Relaxed structures from a DFT study of Ti on Al's site in ScAl7N8 (Cm)

They can include metastable forms and reference structures, such as a clean host or a free molecule. Learned potentials proposed many of the starting structures, and made any amorphous part.

A periodic cell (Al27N32Sc4Ti, net moment 1 μB), relaxed in DD-RSH-CAM:
64
Lattice="-5.0116 6.3218 5.4805 5.0116 6.3218 -5.4805 -5.0257 6.3218 -5.484" pbc="T T T"
Al 0.01 11.037 -8.204
N -0.636 9.468 -7.408
Al -2.522 9.472 -7.324
Al -2.452 12.636 -7.304
N -0.539 12.636 -7.295
Al -2.521 15.8 -7.324
N 2.044 6.314 -5.475
Al -4.998 9.463 -5.455
N -3.05 9.481 -5.469
Sc -0.008 9.488 -5.472
N 2.056 9.466 -5.476
N -2.971 12.636 -5.483
Al -4.998 15.809 -5.455
N -3.05 15.791 -5.469
Al -2.493 7.912 -4.512
Al 2.56 7.897 -4.541
N -5.586 7.972 -4.489
N -5.61 10.949 -4.52
Al -2.471 11.074 -4.543
N -0.591 11.152 -4.497
Al -2.471 14.197 -4.543
N -5.61 14.323 -4.52
N -5.586 17.3 -4.489
N -0.632 7.891 -4.416
Al -4.988 11.014 -2.775
Al -4.988 14.258 -2.775
N -3.097 4.718 -2.705
Al 0.031 4.735 -2.698
N 1.941 4.746 -2.721
Al -5.001 7.913 -2.723
N -3.097 7.91 -2.704
Al 0.032 7.894 -2.697
N 1.941 7.883 -2.721
N -3.078 11.041 -2.733
Al 0.02 11.075 -2.738
N -3.078 14.232 -2.733
N -5.569 12.636 -1.969
N -0.623 6.314 -1.92
N -5.648 9.483 -1.927
Al -7.474 12.636 -1.876
N -0.608 12.636 -1.931
Al -2.44 3.148 -1.818
N -0.528 3.135 -1.805
Al -2.513 6.314 -1.837
Al -2.441 9.481 -1.818
N -0.528 9.493 -1.805
Al -2.495 12.636 -1.844
Al -4.987 6.314 0.032
N -3.03 6.314 0.022
Sc -0.01 6.314 0.01
Sc -5.019 9.462 0.009
N -2.955 9.485 0.004
Sc -10.011 12.636 -0.006
N -7.897 12.636 -0.008
Ti -5.122 12.636 -0.015
Al -2.463 4.71 0.939
Al -2.463 7.919 0.939
Al -2.452 11.052 0.94
N -5.602 7.798 0.983
Al -7.504 11.038 0.969
N -5.644 11.059 1.064
N -3.085 4.739 2.746
Al -4.991 7.876 2.742
N -3.085 7.889 2.746

A periodic cell (Al27N32Sc4Ti, charge -1, net moment 2 μB), relaxed in DD-RSH-CAM:
64
Lattice="-5.0116 6.3218 5.4805 5.0116 6.3218 -5.4805 -5.0257 6.3218 -5.484" pbc="T T T"
Al 0.019 11.027 -8.203
N -0.628 9.462 -7.419
Al -2.509 9.459 -7.336
Al -2.442 12.626 -7.316
N -0.531 12.623 -7.306
Al -2.515 15.782 -7.34
Sc -0.001 9.447 -5.474
N -3.03 9.465 -5.479
N 2.071 9.451 -5.477
Sc -5.013 12.625 -5.454
N -2.947 12.628 -5.49
Al -4.985 15.8 -5.475
N -3.044 15.781 -5.484
Al -4.975 9.45 -5.446
Al -2.449 11.058 -4.557
Al -2.436 14.202 -4.56
Al -2.462 7.875 -4.528
Al 2.584 7.885 -4.547
N -5.562 7.96 -4.495
N -5.589 10.933 -4.514
N -0.57 11.139 -4.522
N -5.596 14.325 -4.54
N -5.562 17.282 -4.491
N -0.621 7.866 -4.434
N -3.054 11.028 -2.753
Al 0.037 11.061 -2.764
Al -4.979 14.26 -2.794
N -3.099 4.708 -2.689
Al 0.034 4.722 -2.671
N 1.952 4.735 -2.73
Al -4.985 7.894 -2.733
N -3.081 7.891 -2.712
Al 0.033 7.87 -2.728
N 1.945 7.863 -2.735
Al -4.983 11.013 -2.733
N -3.059 14.227 -2.748
N -5.66 9.44 -1.969
N -0.583 12.629 -1.973
N -5.585 12.67 -2.044
N -0.607 6.311 -1.893
Al -7.463 12.63 -1.888
Al -2.466 12.622 -1.866
Al -2.425 3.136 -1.818
N -0.514 3.115 -1.786
Al -2.495 6.302 -1.834
Al -2.422 9.47 -1.833
N -0.51 9.486 -1.824
Ti -5.048 12.476 -0.074
Al -4.975 6.318 0.022
N -3.016 6.3 0.02
Sc -5.002 9.546 -0.035
N -2.918 9.464 -0.011
N -7.922 12.613 -0.024
N -2.86 12.631 -0.012
Sc 0.002 12.624 -0.024
Al -2.441 4.695 0.935
Al -2.451 7.91 0.926
Al -2.43 11.034 0.919
N -5.575 7.815 0.953
Al -7.509 11.029 0.976
N -5.685 11.014 1.154
N -3.075 4.725 2.733
Al -4.978 7.881 2.712
N -3.078 7.886 2.731

A periodic cell (Al27N32Sc4Ti, charge -2, net moment 3 μB), relaxed in DD-RSH-CAM:
64
Lattice="-5.0116 6.3218 5.4805 5.0116 6.3218 -5.4805 -5.0257 6.3218 -5.484" pbc="T T T"
Al 0.006 11.048 -8.189
N -0.676 9.51 -7.429
Al -2.536 9.484 -7.331
Al -2.461 12.642 -7.315
N -0.553 12.643 -7.3
Al -2.536 15.8 -7.333
Sc 0.006 9.342 -5.506
N -3.058 9.481 -5.478
N 2.095 9.487 -5.474
N -2.946 12.643 -5.485
N -3.054 15.805 -5.478
Al -4.992 9.473 -5.445
Sc -5.012 12.645 -5.409
Al -4.99 15.81 -5.443
Al 2.581 7.92 -4.552
Al -2.438 11.057 -4.563
Al -2.436 14.228 -4.565
Al -2.523 7.88 -4.508
N -5.566 7.997 -4.473
N -5.596 10.945 -4.503
N -0.567 11.117 -4.541
N -5.593 14.341 -4.495
N -5.562 17.287 -4.472
N -0.71 7.872 -4.344
N -3.058 11.041 -2.757
Al 0.022 11.06 -2.781
N -3.051 14.243 -2.76
N -3.112 4.732 -2.677
Al -0.001 4.76 -2.685
N 1.92 4.76 -2.734
Al -5.008 7.915 -2.71
N -3.116 7.91 -2.675
Al -0.003 7.884 -2.689
N 1.92 7.88 -2.734
Al -5 11.025 -2.712
Al -4.994 14.258 -2.699
N -5.647 12.64 -2.072
N -0.582 12.642 -2.01
N -5.686 9.457 -1.949
Al -7.5 12.639 -1.867
Al -2.454 12.642 -1.89
N -0.523 3.134 -1.795
Al -2.435 3.152 -1.817
Al -2.509 6.321 -1.81
N -0.622 6.323 -1.844
Al -2.436 9.487 -1.815
N -0.525 9.506 -1.791
Ti -4.93 12.643 -0.096
Al -4.991 6.32 0.031
N -3.03 6.32 0.04
N -2.92 9.473 0.008
Sc -5.01 9.617 -0.023
N -8.019 12.642 -0.02
N -2.734 12.637 -0.014
Sc -0.099 12.642 -0.026
Al -2.451 4.716 0.945
N -5.576 7.845 0.939
Al -2.448 7.924 0.948
Al -2.424 11.035 0.93
Al -7.526 11.084 0.971
N -5.71 11.095 1.137
N -3.1 4.73 2.736
Al -4.987 7.901 2.7
N -3.097 7.907 2.738

A periodic cell (Al27N32Sc4Ti, charge -3, net moment 4 μB), relaxed in DD-RSH-CAM:
64
Lattice="-5.0116 6.3218 5.4805 5.0116 6.3218 -5.4805 -5.0257 6.3218 -5.484" pbc="T T T"
Al 0.012 11.038 -8.186
N -0.687 9.508 -7.426
Al -2.545 9.479 -7.332
Al -2.46 12.642 -7.321
N -0.551 12.642 -7.307
Al -2.545 15.805 -7.332
Sc 0.022 9.317 -5.515
N -3.061 9.483 -5.487
N 2.116 9.496 -5.466
N -2.937 12.642 -5.493
N -3.061 15.801 -5.487
N 2.459 6.32 -5.432
Al -4.987 9.485 -5.441
Sc -5.004 12.642 -5.403
Al -4.987 15.799 -5.441
Al -2.424 11.051 -4.576
N -0.555 11.112 -4.563
Al -2.424 14.233 -4.576
Al -2.535 7.87 -4.521
Al 2.606 7.936 -4.532
N -5.541 8.027 -4.457
N -5.585 10.952 -4.49
N -5.585 14.332 -4.49
N -5.541 17.257 -4.457
N -0.724 7.883 -4.351
N -3.038 11.027 -2.783
Al 0.002 11.062 -2.789
N -3.038 14.257 -2.783
N -3.111 4.734 -2.667
Al -0.011 4.757 -2.701
N 1.914 4.759 -2.73
Al -4.999 7.924 -2.705
N -3.111 7.906 -2.666
Al -0.011 7.883 -2.701
N 1.914 7.882 -2.73
Al -4.99 11.05 -2.669
Al -4.99 14.234 -2.669
N -5.74 12.642 -2.122
N -0.606 12.642 -2.033
N -5.698 9.454 -1.946
Al -7.548 12.642 -1.858
Al -2.517 12.642 -1.851
Al -2.433 3.15 -1.816
N -0.527 3.139 -1.793
Al -2.506 6.32 -1.804
N -0.62 6.32 -1.844
Al -2.433 9.491 -1.816
N -0.527 9.501 -1.793
Ti -4.841 12.642 -0.131
Al -4.986 6.32 0.026
N -3.026 6.32 0.044
N -2.896 9.466 0.014
Sc -4.989 9.645 -0.035
N -8.075 12.642 -0.015
Sc -0.2 12.642 -0.025
N -5.567 7.85 0.917
Al -2.406 11.026 0.948
Al -2.439 4.722 0.96
Al -2.439 7.919 0.96
Al -7.547 11.093 0.96
N -5.735 11.079 1.129
N -3.126 4.722 2.733
Al -5.01 7.9 2.691
N -3.126 7.918 2.733
